Relaxed structures from a DFT study of these cases:
- solid W(C16H20)(Me)2 (C16H20 has SMILES CC(C)(c1ccc[cH-]1)C(C)(C)c1ccc[cH-]1); molecular crystal, 4 formula units per primitive cell
- gaseous W(C16H20)(Me)2 (C16H20 has SMILES CC(C)(c1ccc[cH-]1)C(C)(C)c1ccc[cH-]1); 4 formula units per primitive cell

They can include metastable forms, forms that only their symmetry keeps from distorting, and reference structures, such as a clean host or a free molecule. Many lattices were held, and may come from another functional.

The crystal (WC18H26), relaxed in rev-vdW-DF2 with the lattice free:
{"group": "P2_1/c", "cell": {"a": 9.29, "b": 13.089, "c": 12.646, "beta": 104.89}, "sites": [["C", "4e", 0.0406, 0.6684, 0.6086], ["C", "4e", 0.0467, 0.1712, 0.8031], ["C", "4e", 0.0704, 0.6806, 0.8074], ["C", "4e", 0.0892, 0.5216, 0.3526], ["C", "4e", 0.1469, 0.2345, 0.3205], ["C", "4e", 0.1511, 0.0743, 0.8093], ["C", "4e", 0.1641, 0.1615, 0.4095], ["C", "4e", 0.1734, 0.0454, 0.6965], ["C", "4e", 0.2336, 0.1973, 0.2479], ["C", "4e", 0.2596, 0.0815, 0.3893], ["C", "4e", 0.3, 0.1033, 0.2911], ["C", "4e", 0.3016, 0.101, 0.8871], ["C", "4e", 0.3317, 0.1167, 0.0045], ["C", "4e", 0.4061, 0.6722, 0.1098], ["C", "4e", 0.4429, 0.1073, 0.8583], ["C", "4e", 0.4443, 0.625, 0.5426], ["C", "4e", 0.4857, 0.1602, 0.5778], ["C", "4e", 0.4884, 0.1302, 0.0455], ["H", "4e", 0.0204, 0.6939, 0.8762], ["H", "4e", 0.0217, 0.0417, 0.1994], ["H", "4e", 0.0313, 0.1604, 0.975], ["H", "4e", 0.0675, 0.0198, 0.6414], ["H", "4e", 0.0811, 0.5124, 0.4373], ["H", "4e", 0.1042, 0.1608, 0.4729], ["H", "4e", 0.1058, 0.7392, 0.6119], ["H", "4e", 0.1202, 0.6043, 0.6239], ["H", "4e", 0.1394, 0.611, 0.8248], ["H", "4e", 0.1452, 0.7453, 0.8044], ["H", "4e", 0.1638, 0.5868, 0.3511], ["H", "4e", 0.2176, 0.1084, 0.6565], ["H", "4e", 0.2436, 0.2326, 0.1722], ["H", "4e", 0.2522, 0.111, 0.054], ["H", "4e", 0.2524, 0.5187, 0.2052], ["H", "4e", 0.2967, 0.0155, 0.4414], ["H", "4e", 0.3076, 0.6934, 0.044], ["H", "4e", 0.3264, 0.6352, 0.5367], ["H", "4e", 0.3752, 0.0578, 0.2568], ["H", "4e", 0.3861, 0.6971, 0.1885], ["H", "4e", 0.3939, 0.6757, 0.8935], ["H", "4e", 0.4106, 0.5881, 0.1093], ["H", "4e", 0.4341, 0.1849, 0.6428], ["H", "4e", 0.4543, 0.6454, 0.3695], ["H", "4e", 0.4624, 0.0948, 0.7782], ["H", "4e", 0.4738, 0.0766, 0.5699], ["W", "4e", 0.3846, 0.2389, 0.4186]]}

A free molecule (18 C, 26 H and 1 W atoms), relaxed in rev-vdW-DF2:
45
pbc="F F F"
H -1.759 -3.267 0.674
H -0.196 -3.492 -0.134
H -1.379 -2.347 -0.8
H -0.625 -2.816 2.858
H 0.874 -3.196 1.977
H 0.772 -1.709 2.939
H -1.205 -0.538 3.533
H -0.017 0.554 2.782
H -1.729 1.02 2.867
H -3.171 -1.372 0.467
H -3.463 -0.128 1.698
H -2.933 -1.753 2.194
H 1.465 3.454 -1.676
H 2.905 2.475 -1.485
H 2.095 3.134 -0.036
H 2.084 1.105 -3.364
H 0.551 0.263 -3.72
H 0.607 2.035 -3.502
H 3.645 0.822 -0.089
H 3.008 -0.592 -2.274
H -0.661 3.607 -1.06
H -1.575 1.836 -2.85
H 1.859 0.321 1.829
H 0.805 -2.053 -1.752
H -0.524 2.414 1.352
H -1.998 -0.501 -1.63
C -0.958 -2.744 0.134
C 0.203 -2.377 2.278
C -1.045 0.172 2.71
C -2.811 -0.973 1.425
C -0.325 -1.657 1.022
C -1.349 -0.492 1.354
C 1.925 2.689 -1.032
C 1.009 1.079 -3.134
C 2.805 0.14 -0.18
C 2.465 -0.6 -1.335
C -0.926 2.576 -0.85
C -1.416 1.644 -1.793
C 1.825 -0.087 0.823
C 1.257 -1.329 -1.081
C -0.792 1.926 0.42
C -1.592 0.387 -1.155
C 0.852 -1.022 0.281
C -1.221 0.549 0.242
W 0.656 0.842 -0.931
